Relaxed crystal structures

Li2SiTe3 (Cmc21), relaxed in HSE06:
{"group": "Cmc2_1", "cell": {"a": 13.273, "b": 7.717, "c": 6.976}, "sites": [["Li", "8b", 0.1646, 0.3501, 0.99], ["Si", "4a", 0, 0.1593, 0.4741], ["Te", "8b", 0.1566, 0.3071, 0.379], ["Te", "4a", 0, 0.1521, 0.848]]}

Li2MgSiTe4 (Pmn21), relaxed in HSE06:
{"group": "Pmn2_1", "cell": {"a": 8.683, "b": 7.767, "c": 7.23}, "sites": [["Li", "4b", 0.2559, 0.3255, 0], ["Mg", "2a", 0, 0.8553, -0.0079], ["Si", "2a", 0, 0.1719, 0.4971], ["Te", "4b", 0.2332, 0.3323, 0.3814], ["Te", "2a", 0, 0.868, 0.3822], ["Te", "2a", 0, 0.1856, 0.8447]]}

Na2MgSiTe4 (I-4), relaxed in HSE06:
{"group": "I-4", "cell": {"a": 7.183, "c": 10.804}, "sites": [["Na", "2a", 0, 0, 0], ["Na", "2c", 0, 0.5, 0.25], ["Mg", "2d", 0, 0.5, 0.75], ["Si", "2b", 0, 0, 0.5], ["Te", "8g", 0.3065, 0.2772, 0.1245]]}

NaLiMgSiTe4 (I-4), relaxed in HSE06:
{"group": "I-4", "cell": {"a": 6.925, "c": 10.76}, "sites": [["Na", "2a", 0, 0, 0], ["Li", "2c", 0, 0.5, 0.25], ["Mg", "2d", 0, 0.5, 0.75], ["Si", "2b", 0, 0, 0.5], ["Te", "8g", 0.2869, 0.2894, 0.1309]]}

KLiMgSiTe4 (I-4), relaxed in HSE06:
{"group": "I-4", "cell": {"a": 7.413, "c": 9.527}, "sites": [["K", "2a", 0, 0, 0], ["Li", "2c", 0, 0.5, 0.25], ["Mg", "2d", 0, 0.5, 0.75], ["Si", "2b", 0, 0, 0.5], ["Te", "8g", 0.3044, 0.3, 0.1473]]}

NaLiMgSiTe4 (Pc), relaxed in HSE06:
{"group": "Pn", "cell": {"a": 9.675, "b": 7.461, "c": 7.28, "beta": 90.06}, "sites": [["Na", "2a", 0, 0.8399, 0.985], ["Li", "2a", 0.2566, 0.3156, 0.0002], ["Mg", "2a", 0.7471, 0.3158, 0.0017], ["Si", "2a", 0.0008, 0.1882, 0.5039], ["Te", "2a", 0.2142, 0.3309, 0.3766], ["Te", "2a", 0.7851, 0.3326, 0.3842], ["Te", "2a", 0.0004, 0.8623, 0.4157], ["Te", "2a", 0.0034, 0.2326, 0.8465]]}

Na2MgSiTe4 (Pc), relaxed in HSE06:
{"group": "Pn", "cell": {"a": 10.012, "b": 7.688, "c": 7.417, "beta": 89.9}, "sites": [["Na", "2a", 0, 0.8405, 0.985], ["Na", "2a", 0.2672, 0.3125, -0.0059], ["Mg", "2a", 0.7541, 0.3064, 0.0058], ["Si", "2a", 0.0074, 0.1887, 0.5061], ["Te", "2a", 0.215, 0.3436, 0.4034], ["Te", "2a", 0.7929, 0.3042, 0.3808], ["Te", "2a", 0.0257, 0.8767, 0.4078], ["Te", "2a", -0.0045, 0.2197, 0.8429]]}

NaLiMgSiTe4 (Pc), relaxed in HSE06:
{"group": "Pn", "cell": {"a": 8.705, "b": 8.225, "c": 7.385, "beta": 90.18}, "sites": [["Mg", "2a", 0, 0.8621, 0.992], ["Na", "2a", 0.2651, 0.3393, 1.0012], ["Li", "2a", 0.7475, 0.3179, -0.0022], ["Si", "2a", 0.0043, 0.1678, 0.498], ["Te", "2a", 0.2369, 0.3365, 0.4143], ["Te", "2a", 0.7686, 0.3075, 0.3744], ["Te", "2a", 0.0174, 0.8861, 0.3729], ["Te", "2a", 0.9923, 0.1689, 0.8373]]}

NaLiMgSiTe4 (P21/c), relaxed in HSE06:
{"group": "P2_1/n", "cell": {"a": 9.916, "b": 14.735, "c": 7.219, "beta": 89.9}, "sites": [["Na", "4e", 0.7606, 0.4126, 0.2954], ["Li", "4e", 0.503, 0.1566, 0.3006], ["Mg", "4e", 0.0082, 0.1594, 0.3032], ["Si", "4e", 0.2598, 0.405, 0.3114], ["Te", "4e", 0.0482, 0.3383, 0.1804], ["Te", "4e", 0.4723, 0.3359, 0.19], ["Te", "4e", 0.2458, 0.5734, 0.2603], ["Te", "4e", 0.255, 0.3759, 0.6552]]}

NaLiMgSiTe4 (P21/m), relaxed in HSE06:
{"group": "P2_1/m", "cell": {"a": 8.747, "b": 8.375, "c": 7.376, "beta": 80.48}, "sites": [["Na", "2a", 0, 0, 0], ["Mg", "2e", 0.4286, 0.75, -0.1064], ["Li", "2e", 0.147, 0.25, 0.3148], ["Si", "2e", 0.1853, 0.75, 0.3686], ["Te", "4f", 0.329, 0.5208, 0.1834], ["Te", "2e", 0.1795, 0.75, 0.7069], ["Te", "2e", 0.9152, 0.75, 0.3162]]}

NaLiCaSiTe4 (P21/m), relaxed in HSE06:
{"group": "P2_1/m", "cell": {"a": 7.708, "b": 8.787, "c": 7.287, "beta": 93.33}, "sites": [["Na", "2a", 0, 0, 0], ["Ca", "2e", 0.5178, 0.75, -0.0109], ["Li", "2e", 0.1768, 0.25, 0.3771], ["Si", "2e", 0.1808, 0.75, 0.3735], ["Te", "4f", 0.3521, 0.5247, 0.2621], ["Te", "2e", 0.1805, 0.75, 0.7161], ["Te", "2e", 0.8703, 0.75, 0.2613]]}
